Relaxed structures: F-43m CdSe(110) on P42/mnm GeO2(110)

2 cells of CdSe(110) on 3 of GeO2(110), with [001] along [1-10]; the film is strained by +1.8% and −0.2% in the plane and −0.9% along its normal. The learned potential PET-MAD placed the film on the substrate, for up to three pairs of terminations. DFT then relaxed up to 6 Å on each side of the interface, with the rest of the substrate held and the rest of the film rigid, and the same atoms of each slab alone.

The strained slab of F-43m CdSe(110) alone (22 Cd and 22 Se atoms), relaxed in r2SCAN+rVV10:
44
Lattice="0 6.2219 0 -8.6258 0 0 0 0 35.84" pbc="T T F"
Se -5.041 6.182 7.058
Se -0.728 6.182 7.058
Cd -7.198 4.962 7.791
Cd -2.886 4.962 7.79
Cd -5.043 1.397 9.248
Cd -0.729 1.396 9.249
Se -7.201 2.94 9.416
Se -2.887 2.938 9.416
Se -5.043 6.076 11.46
Se -0.732 6.074 11.46
Cd -7.199 4.527 11.555
Cd -2.887 4.527 11.554
Cd -5.047 1.373 13.636
Cd -0.734 1.373 13.636
Se -7.204 2.918 13.636
Se -2.891 2.918 13.636
Cd -7.204 4.484 15.777
Cd -2.891 4.484 15.777
Se -5.047 6.029 15.777
Se -0.735 6.029 15.777
Cd -5.047 1.373 17.917
Cd -0.734 1.373 17.917
Se -7.204 2.918 17.917
Se -2.891 2.918 17.917
Cd -7.204 4.484 20.058
Cd -2.891 4.484 20.058
Se -5.047 6.029 20.058
Se -0.735 6.029 20.058
Cd -5.047 1.373 22.199
Cd -0.734 1.373 22.199
Se -7.204 2.918 22.199
Se -2.891 2.918 22.199
Cd -7.199 4.523 24.282
Cd -2.886 4.523 24.282
Se -5.044 6.073 24.371
Se -0.731 6.073 24.371
Se -7.2 2.935 26.424
Se -2.887 2.935 26.424
Cd -5.042 1.391 26.588
Cd -0.729 1.391 26.588
Cd -7.199 4.962 28.05
Cd -2.886 4.962 28.05
Se -5.041 6.186 28.782
Se -0.728 6.186 28.782
